Relaxed surfaces of CsRbLiPO4 (Pnma)

Miller indices refer to the conventional cell with roughly a = 11.9 Å, b = 5.8 Å, c = 7.9 Å. A slab's termination, or an adsorbate's site, needn't be the most stable one. Unless it was free, the lattice is the bulk crystal's, which may come from another functional.

A (100) slab (4 Cs, 4 Li, 16 O, 4 P and 4 Rb atoms), relaxed in r2SCAN:
32
Lattice="5.7851 0 0 0 8.2251 0 0 0 26.2292" pbc="T T F"
Cs 4.339 0.891 8.152
Rb 1.446 4.229 8.708
O 1.446 0.718 8.975
O 4.339 3.896 9.054
O 0.18 6.802 9.505
O 2.713 6.802 9.505
Li 4.339 5.834 9.662
P 1.446 7.638 9.802
P 4.339 3.494 10.556
Li 1.446 1.74 10.69
O 3.08 2.664 10.896
O 5.598 2.664 10.896
O 1.446 8.062 11.311
O 4.339 4.815 11.366
Rb 4.339 8.117 11.812
Cs 1.446 5.067 12.245
Cs 4.339 3.158 13.984
Rb 1.446 0.109 14.417
O 4.339 0.163 14.918
O 1.446 3.41 14.863
O 0.187 5.561 15.333
O 2.705 5.561 15.333
Li 4.339 6.485 15.539
P 1.446 4.731 15.673
P 4.339 0.587 16.427
Li 1.446 2.391 16.567
O 3.072 1.423 16.725
O 5.605 1.423 16.725
O 1.446 4.329 17.175
O 4.339 7.507 17.255
Rb 4.339 3.996 17.521
Cs 1.446 7.334 18.077

A (001) slab (8 Cs, 8 Li, 32 O, 8 P and 8 Rb atoms), relaxed in r2SCAN:
64
Lattice="5.7851 0 0 0 11.6412 0 0 0 33.4358" pbc="T T F"
Li 1.446 8.213 8.294
O 3.063 8.34 8.968
O 5.615 8.34 8.968
Cs 4.339 4.872 9.452
O 1.446 3.99 9.781
P 4.339 8.56 9.81
O 4.339 9.984 10.432
Rb 1.446 10.422 10.621
O 1.446 1.671 10.883
Rb 4.339 1.166 11.041
O 4.339 7.561 10.999
P 1.446 3.208 11.101
Cs 1.446 6.69 11.381
O 0.184 3.604 11.934
O 2.709 3.604 11.934
Li 4.339 9.113 12.235
Li 4.339 3.496 12.869
O 0.183 9.274 13.2
O 2.71 9.274 13.2
Cs 1.446 0.889 13.797
O 4.339 1.766 13.928
P 1.446 8.978 14.038
O 1.446 7.488 14.506
Rb 1.446 4.502 14.552
Rb 4.339 7.086 14.713
O 4.339 4.096 14.818
P 4.339 2.592 15.235
O 1.446 9.845 15.319
Cs 4.339 10.7 15.558
O 3.081 2.266 16.07
O 5.597 2.266 16.07
Li 1.446 8.236 16.425
Li 1.446 2.416 17.011
O 3.081 8.086 17.366
O 5.597 8.086 17.366
Cs 4.339 4.88 17.877
O 1.446 4.025 18.117
P 4.339 8.413 18.201
O 4.339 9.917 18.618
Rb 4.339 1.266 18.723
O 1.446 1.668 18.93
Rb 1.446 10.322 18.884
P 1.446 3.158 19.397
O 4.339 7.587 19.508
Cs 1.446 6.709 19.639
O 0.183 3.454 20.235
O 2.71 3.454 20.235
Li 4.339 9.316 20.567
Li 4.339 3.292 21.201
O 0.184 9.425 21.502
O 2.709 9.425 21.502
Cs 1.446 0.869 22.055
P 1.446 9.028 22.335
O 4.339 1.741 22.437
Rb 4.339 6.987 22.395
O 1.446 7.491 22.552
Rb 1.446 4.602 22.814
O 4.339 4.164 23.004
P 4.339 2.74 23.626
O 1.446 9.81 23.654
Cs 4.339 10.692 23.984
O 3.063 2.52 24.468
O 5.615 2.52 24.468
Li 1.446 2.392 25.141

A (201) slab (12 Cs, 12 Li, 48 O, 12 P and 12 Rb atoms), relaxed in r2SCAN:
96
Lattice="5.7851 0 0 0 20.1526 0 0 0 33.3066" pbc="T T F"
Rb 1.446 3.201 8.321
O 4.339 2.609 8.454
Li 1.446 20.132 8.676
O 3.066 0.495 9.077
O 5.612 0.495 9.077
P 4.339 1.34 9.33
Li 4.339 3.685 10.099
O 0.18 4.563 10.532
O 2.712 4.563 10.532
Cs 4.339 7.169 10.74
O 4.339 1.816 10.81
Rb 1.446 16.555 10.925
O 4.339 16.178 11.181
P 1.446 5.028 11.287
O 1.446 6.564 11.452
Cs 1.446 1.501 11.726
Cs 4.339 19.046 11.954
O 4.339 13.943 12.427
P 4.339 15.473 12.551
O 1.446 4.408 12.724
O 1.446 18.624 12.856
Cs 1.446 13.274 12.986
Rb 1.446 9.244 13.096
Rb 4.339 4.163 13.167
O 4.339 8.881 13.263
Li 1.446 6.231 13.43
O 3.072 15.917 13.362
O 5.605 15.917 13.362
Li 1.446 16.77 13.806
O 3.083 6.834 14.107
O 5.595 6.834 14.107
P 4.339 7.715 14.289
P 1.446 19.246 14.277
O 0.187 20.119 14.468
O 2.705 20.119 14.468
Li 4.339 10.153 14.822
Li 4.339 0.581 15.196
O 0.191 10.989 15.258
O 2.702 10.989 15.258
O 1.446 18.056 15.287
Rb 1.446 2.701 15.445
Cs 4.339 13.7 15.523
Rb 4.339 17.617 15.528
O 4.339 8.355 15.697
O 4.339 2.492 15.828
P 1.446 11.475 16.015
O 1.446 13.016 16.12
Cs 1.446 8.002 16.516
Cs 4.339 5.416 16.791
O 4.339 0.401 17.186
P 4.339 1.943 17.291
O 1.446 10.926 17.478
O 1.446 5.063 17.61
Rb 1.446 15.953 17.778
Cs 1.446 19.87 17.784
Rb 4.339 10.716 17.862
O 3.083 2.429 18.049
O 5.594 2.429 18.049
O 4.339 15.514 18.02
Li 1.446 12.836 18.111
Li 1.446 3.264 18.485
O 3.08 13.451 18.838
O 5.598 13.451 18.838
P 1.446 5.703 19.017
P 4.339 14.324 19.03
O 0.19 6.583 19.199
O 2.702 6.583 19.199
Li 4.339 16.8 19.5
Li 4.339 7.187 19.877
O 0.18 17.653 19.944
O 2.713 17.653 19.944
O 1.446 4.536 20.044
Rb 1.446 9.254 20.14
Rb 4.339 4.173 20.211
Cs 4.339 0.144 20.32
O 4.339 14.946 20.45
O 4.339 9.009 20.583
P 1.446 18.097 20.755
O 1.446 19.627 20.88
Cs 1.446 14.524 21.353
Cs 4.339 11.917 21.581
O 4.339 6.853 21.855
P 4.339 8.389 22.02
O 1.446 17.392 22.125
Rb 4.339 17.015 22.382
O 1.446 11.602 22.497
Cs 1.446 6.249 22.566
O 3.073 8.854 22.774
O 5.605 8.854 22.774
Li 1.446 9.733 23.208
P 1.446 12.077 23.976
O 0.173 12.923 24.23
O 2.72 12.923 24.23
Li 4.339 13.437 24.63
O 1.446 10.809 24.852
Rb 4.339 10.216 24.986
